Relaxed surfaces of Hf3C2N (Immm)

Miller indices refer to the conventional cell with roughly a = 3.3 Å, b = 9.8 Å, c = 4.6 Å. A slab's termination, or an adsorbate's site, needn't be the most stable one. Unless it was free, the lattice is the bulk crystal's, which may come from another functional.

A (001) slab (10 C, 15 Hf and 5 N atoms), relaxed in r2SCAN:
30
Lattice="3.2567 0 0 0 9.773 0 0 0 24.1975" pbc="T T F"
N 0 0 7.539
C 0 3.238 7.503
C 0 6.535 7.503
Hf 1.628 1.64 7.608
Hf 1.628 4.886 7.606
Hf 1.628 8.133 7.608
C 1.628 1.63 9.771
Hf 0 3.246 9.839
N 1.628 4.886 9.754
Hf 0 6.527 9.839
C 1.628 8.143 9.771
Hf 0 0 9.856
N 0 0 12.099
Hf 1.628 1.661 12.099
C 0 3.248 12.099
Hf 1.628 4.886 12.099
C 0 6.525 12.099
Hf 1.628 8.112 12.099
Hf 0 0 14.341
C 1.628 1.63 14.426
Hf 0 3.246 14.359
N 1.628 4.886 14.444
Hf 0 6.527 14.359
C 1.628 8.143 14.426
Hf 1.628 1.64 16.589
Hf 1.628 4.886 16.592
Hf 1.628 8.133 16.589
N 0 0 16.658
C 0 3.238 16.694
C 0 6.535 16.694

A (130) slab (10 C, 15 Hf and 5 N atoms), relaxed in r2SCAN:
30
Lattice="4.5987 0 0 -2.2994 6.9096 0 0 0 24.2365" pbc="T T F"
C 0 0.002 7.516
C 2.299 2.314 7.505
Hf 0 2.302 7.626
N 0 4.595 7.562
Hf 2.299 4.604 7.626
Hf 0 6.908 7.608
C 2.299 0.003 9.79
N 0 2.3 9.766
C 2.299 4.604 9.789
Hf 2.299 2.298 9.854
Hf 0 4.624 9.869
Hf 2.299 6.893 9.851
N 0 0 12.118
Hf 2.299 0 12.118
Hf 0 2.316 12.127
C 2.299 2.3 12.108
C 0 4.609 12.128
Hf 2.299 4.594 12.109
Hf 0 0.017 14.385
C 0 2.305 14.447
Hf 2.299 2.285 14.367
Hf 0 4.611 14.383
C 0 6.906 14.447
N 2.299 4.61 14.47
Hf 2.299 0.001 16.628
Hf 0 2.306 16.611
Hf 2.299 4.607 16.611
N 2.299 2.314 16.675
C 0 4.596 16.732
C 2.299 6.908 16.72
